Relaxed structures: Pmn21 AgCd2GaS4(100) on P213 RuGe(100)

1 cell of AgCd2GaS4(100) on 2 of RuGe(100), with [010] along [011]; the film is strained by +3.6% and −0.8% in the plane and −1.3% along its normal. The learned potential PET-MAD placed the film on the substrate, for up to three pairs of terminations. DFT then relaxed up to 6 Å on each side of the interface, with the rest of the substrate held and the rest of the film rigid, and the same atoms of each slab alone.

The interface (6 Ag, 12 Cd, 6 Ga, 40 Ge, 40 Ru and 24 S atoms), relaxed in r2SCAN+rVV10:
128
Lattice="4.8428 4.8428 0 -4.8428 4.8428 0 0 0 60.48" pbc="T T F"
Ge 0.853 3.149 6.868
Ge 0.853 7.992 6.868
Ru -3.267 5.581 6.968
Ru 1.576 5.581 6.968
Ge -0.852 5.588 7.594
Ge 3.991 5.588 7.594
Ru -1.673 3.103 7.852
Ru -1.673 7.946 7.852
Ru 0.627 4.194 9.172
Ru 0.627 9.036 9.172
Ge 1.654 1.68 9.258
Ge 1.654 6.523 9.258
Ge -1.631 4.062 10.12
Ge 3.212 4.062 10.12
Ru -0.614 1.804 10.28
Ru -0.613 6.646 10.28
Ru -3.036 5.476 11.511
Ru 1.807 5.476 11.511
Ge 0.792 3.213 11.695
Ge 0.792 8.056 11.695
Ge -0.792 0.792 12.533
Ge -0.792 5.635 12.533
Ru -1.8 3.042 12.704
Ru 3.042 3.042 12.704
Ru -4.222 4.222 13.946
Ru 0.621 4.222 13.946
Ge 1.629 1.629 14.117
Ge 1.63 6.472 14.117
Ge -1.629 4.051 14.954
Ge 3.213 4.051 14.954
Ru -0.621 1.8 15.125
Ru -0.621 6.643 15.125
Ru -3.042 5.464 16.367
Ru 1.8 5.464 16.367
Ge 0.792 3.213 16.538
Ge 0.792 8.056 16.538
Ge -0.792 0.792 17.375
Ge -0.792 5.635 17.375
Ru -1.8 3.042 17.546
Ru 3.042 3.042 17.546
Ru -4.222 4.222 18.788
Ru 0.621 4.222 18.788
Ge 1.629 1.629 18.959
Ge 1.63 6.472 18.959
Ge -1.629 4.051 19.797
Ge 3.213 4.051 19.797
Ru -0.621 1.8 19.968
Ru -0.621 6.643 19.968
Ru -3.042 5.464 21.21
Ru 1.8 5.464 21.21
Ge 0.792 3.213 21.381
Ge 0.792 8.056 21.381
Ge -0.792 0.792 22.218
Ge -0.792 5.635 22.218
Ru -1.8 3.042 22.389
Ru 3.042 3.042 22.389
Ru -4.222 4.222 23.631
Ru 0.621 4.222 23.631
Ge 1.629 1.629 23.802
Ge 1.63 6.472 23.802
Ge -1.633 4.061 24.647
Ge 3.214 4.066 24.651
Ru -0.621 1.795 24.793
Ru -0.621 6.638 24.796
Ru -3.052 5.48 26.04
Ru 1.793 5.475 26.043
Ge 0.774 3.212 26.213
Ge 0.763 8.063 26.216
Ge -0.802 0.809 27.11
Ru -1.8 3.102 27.133
Ru 3.038 3.072 27.128
Ge -0.795 5.625 27.097
Ru -4.158 4.211 28.468
Ru 0.734 4.2 28.467
Ge 1.619 1.681 28.714
Ge 1.619 6.532 28.677
Ge -1.668 4.194 29.409
Ru -0.749 1.862 29.528
Ge 3.157 4.123 29.487
Ru -0.81 6.587 29.476
Cd 0.743 3.666 31.2
Cd 0.906 8.569 31.259
S 3.837 5.5 31.475
S -0.098 6.168 31.743
S 1.616 2.852 33.408
S -2.564 3.988 33.388
Ga -1.627 6.07 33.418
Ag -0.871 2.14 33.582
S -0.381 6.223 35.325
Cd 1.392 4.405 35.407
Cd 0.722 8.521 35.373
S 3.719 5.444 35.575
Ga -0.983 1.935 37.417
S 1.111 2.857 37.417
S -2.619 3.557 37.417
Ag -1.815 6.007 37.417
S 3.708 5.488 39.298
Cd 1.408 4.386 39.421
Cd 0.679 8.518 39.429
S -0.394 6.205 39.552
Ag -0.933 2.066 41.428
S 1.536 2.846 41.433
S -2.632 3.986 41.432
Ga -1.686 6.058 41.432
S -0.392 6.202 43.312
Cd 1.412 4.389 43.443
Cd 0.677 8.516 43.434
S 3.711 5.49 43.564
Ga -0.983 1.935 45.446
S 1.111 2.857 45.445
S -2.619 3.557 45.445
Ag -1.815 6.007 45.445
S 3.708 5.488 47.326
Cd 1.408 4.386 47.449
Cd 0.679 8.518 47.457
S -0.394 6.205 47.58
Ag -0.899 2.143 49.4
S 1.561 2.878 49.473
S -2.656 3.988 49.471
Ga -1.685 6.062 49.455
S -0.403 6.206 51.336
Cd 1.415 4.397 51.54
S 3.724 5.466 51.522
Cd 0.725 8.491 51.556
Ga -0.932 2.363 52.916
Ag -2.334 5.834 52.976
S 1.08 2.927 53.562
S -2.695 3.435 53.628

The strained slab of Pmn21 AgCd2GaS4(100) alone (6 Ag, 12 Cd, 6 Ga and 24 S atoms), relaxed in r2SCAN+rVV10:
48
Lattice="4.8428 4.8428 0 -4.8428 4.8428 0 0 0 35.84" pbc="T T F"
S 3.778 5.732 6.603
S -0.422 6.29 7.141
Cd 0.234 8.707 7.41
Cd 1.666 4.966 7.519
Ag -0.981 1.946 8.896
S 1.482 2.899 8.977
S -2.638 4.013 8.985
Ga -1.707 6.112 9
S -0.419 6.237 10.894
Cd 1.37 4.392 11.034
Cd 0.688 8.546 11.01
S 3.689 5.501 11.132
Ga -1.001 1.936 13.022
S 1.093 2.857 13.021
S -2.637 3.557 13.021
Ag -1.833 6.007 13.021
S 3.69 5.487 14.903
Cd 1.39 4.386 15.026
Cd 0.661 8.518 15.034
S -0.412 6.205 15.157
Ag -0.951 2.066 17.033
S 1.518 2.846 17.038
S -2.65 3.986 17.037
Ga -1.704 6.058 17.037
S -0.411 6.202 18.917
Cd 1.394 4.389 19.048
Cd 0.659 8.516 19.039
S 3.693 5.49 19.169
S 1.093 2.857 21.05
S -2.637 3.557 21.05
Ag -1.833 6.007 21.05
Ga -1.001 1.936 21.05
S 3.69 5.487 22.931
Cd 1.39 4.386 23.054
Cd 0.661 8.518 23.062
S -0.412 6.205 23.185
Ag -0.917 2.143 25.005
S 1.543 2.878 25.078
S -2.674 3.988 25.076
Ga -1.703 6.062 25.059
S -0.42 6.206 26.94
Cd 1.397 4.397 27.145
S 3.706 5.466 27.127
Cd 0.707 8.491 27.16
Ga -0.95 2.363 28.521
Ag -2.353 5.834 28.58
S 1.062 2.927 29.167
S -2.713 3.435 29.233

The interface (6 Ag, 12 Cd, 6 Ga, 40 Ge, 40 Ru and 24 S atoms), relaxed in r2SCAN+rVV10:
128
Lattice="4.8428 4.8428 0 -4.8428 4.8428 0 0 0 60.48" pbc="T T F"
Ge 0.853 3.149 6.759
Ge 0.853 7.992 6.759
Ru -3.267 5.581 6.858
Ru 1.576 5.581 6.858
Ge -0.852 5.588 7.484
Ge 3.991 5.588 7.484
Ru -1.673 3.103 7.743
Ru -1.673 7.946 7.743
Ge 1.654 1.68 9.149
Ru 0.627 4.194 9.063
Ge 1.654 6.523 9.149
Ru 0.627 9.036 9.063
Ge -1.631 4.062 10.011
Ge 3.212 4.062 10.011
Ru -0.614 1.804 10.171
Ru -0.613 6.646 10.171
Ru -3.036 5.476 11.402
Ru 1.807 5.476 11.402
Ge 0.792 3.213 11.586
Ge 0.792 8.056 11.586
Ge -0.792 0.792 12.424
Ge -0.792 5.635 12.424
Ru -1.8 3.042 12.595
Ru 3.042 3.042 12.595
Ru -4.222 4.222 13.836
Ru 0.621 4.222 13.836
Ge 1.629 1.629 14.007
Ge 1.63 6.472 14.007
Ge -1.629 4.051 14.845
Ge 3.213 4.051 14.845
Ru -0.621 1.8 15.016
Ru -0.621 6.643 15.016
Ru -3.042 5.464 16.258
Ru 1.8 5.464 16.258
Ge 0.792 3.213 16.429
Ge 0.792 8.056 16.429
Ge -0.792 0.792 17.266
Ge -0.792 5.635 17.266
Ru -1.8 3.042 17.437
Ru 3.042 3.042 17.437
Ru -4.222 4.222 18.679
Ru 0.621 4.222 18.679
Ge 1.629 1.629 18.85
Ge 1.63 6.472 18.85
Ge -1.629 4.051 19.688
Ge 3.213 4.051 19.688
Ru -0.621 1.8 19.859
Ru -0.621 6.643 19.859
Ru -3.042 5.464 21.101
Ru 1.8 5.464 21.101
Ge 0.792 3.213 21.272
Ge 0.792 8.056 21.272
Ge -0.792 0.792 22.109
Ge -0.792 5.635 22.109
Ru -1.8 3.042 22.28
Ru 3.042 3.042 22.28
Ru -4.222 4.222 23.522
Ru 0.621 4.222 23.522
Ge 1.629 1.629 23.693
Ge 1.63 6.472 23.693
Ge -1.624 4.06 24.532
Ge 3.204 4.065 24.541
Ru -0.615 1.789 24.69
Ru -0.613 6.655 24.686
Ru -3.025 5.484 25.926
Ru 1.78 5.482 25.944
Ge 0.776 3.211 26.129
Ge 0.773 8.089 26.097
Ru -1.788 3.073 26.988
Ru 3.047 3.093 27.033
Ge -0.764 5.646 26.978
Ge 4.048 5.602 26.986
Ru -4.089 4.199 28.36
Ru 0.75 4.167 28.452
Ge 1.631 6.498 28.535
Ge 1.633 1.7 28.605
Ge -1.683 4.26 29.194
Ru -0.858 1.809 29.368
Ge 3.256 4.126 29.395
Ru -0.768 6.591 29.382
Ga 0.914 3.969 31.1
Ag 1.848 7.827 31.082
S 0.024 6.07 31.529
S -0.518 2.184 31.602
S 2.214 3.703 33.055
S -3.259 4.297 33.371
Cd 4.093 5.284 33.417
Cd -1.646 6.256 33.398
S -1.027 2.119 35.308
Ag 0.883 3.835 35.257
S 0.064 6.287 35.292
Ga 1.725 7.874 35.284
S -3.281 4.328 37.161
Cd 4.104 5.43 37.284
Cd -1.467 6.14 37.292
S 2.303 3.61 37.415
S -0.61 2.126 39.296
Ga 1.011 3.757 39.294
S 0.065 5.829 39.295
Ag 1.764 7.749 39.291
S 2.304 3.613 41.175
Cd 4.109 5.426 41.306
Cd -1.469 6.142 41.297
S -3.278 4.325 41.426
S -1.035 2.115 43.308
Ag 0.882 3.808 43.308
S 0.078 6.258 43.308
Ga 1.713 7.88 43.308
S -3.281 4.328 45.189
Cd 4.104 5.43 45.312
Cd -1.467 6.14 45.32
S 2.303 3.61 45.443
S -0.61 2.126 47.324
Ga 1.011 3.757 47.323
S 0.065 5.829 47.323
Ag 1.764 7.749 47.32
S 2.294 3.595 49.212
Cd 4.082 5.444 49.329
Cd -1.457 6.114 49.316
S -3.304 4.333 49.441
S -1.065 2.116 51.349
Ga 1.677 7.893 51.347
Ag 1.011 3.773 51.44
S 0.049 6.237 51.357
Cd -2.017 6.408 52.825
Cd 3.911 4.98 52.919
S -3.356 4.33 53.208
S 2.055 3.676 53.744

The strained slab of Pmn21 AgCd2GaS4(100) alone (6 Ag, 12 Cd, 6 Ga and 24 S atoms), relaxed in r2SCAN+rVV10:
48
Lattice="4.8428 4.8428 0 -4.8428 4.8428 0 0 0 35.84" pbc="T T F"
S -0.482 2.04 6.602
S 0.033 5.815 6.668
Ga 0.597 3.801 7.308
Ag 1.967 7.248 7.264
S 2.338 3.613 8.705
Cd 4.153 5.463 8.677
Cd -1.434 6.147 8.692
S -3.25 4.334 8.902
S -1.022 2.085 10.759
Ag 0.836 3.837 10.836
S 0.079 6.294 10.762
Ga 1.741 7.888 10.778
S -3.248 4.33 12.655
Cd 4.138 5.432 12.778
Cd -1.433 6.143 12.786
S 2.336 3.613 12.909
S -0.577 2.129 14.79
Ga 1.045 3.76 14.789
S 0.098 5.832 14.789
Ag 1.797 7.752 14.785
S 2.338 3.615 16.669
Cd 4.142 5.428 16.8
Cd -1.436 6.145 16.791
S -3.244 4.327 16.921
S -1.002 2.118 18.802
Ag 0.915 3.811 18.802
S 0.111 6.26 18.802
Ga 1.747 7.882 18.802
S -3.248 4.33 20.683
Cd 4.138 5.432 20.806
Cd -1.433 6.143 20.814
S 2.336 3.613 20.937
S -0.577 2.129 22.819
Ga 1.045 3.76 22.817
S 0.098 5.832 22.817
Ag 1.797 7.752 22.814
S 2.327 3.598 24.706
Cd 4.116 5.447 24.823
Cd -1.423 6.117 24.81
S -3.271 4.335 24.935
S -1.031 2.119 26.843
Ga 1.71 7.895 26.841
Ag 1.045 3.775 26.934
S 0.082 6.24 26.852
Cd -1.983 6.411 28.319
Cd 3.945 4.983 28.413
S -3.323 4.333 28.702
S 2.088 3.678 29.238
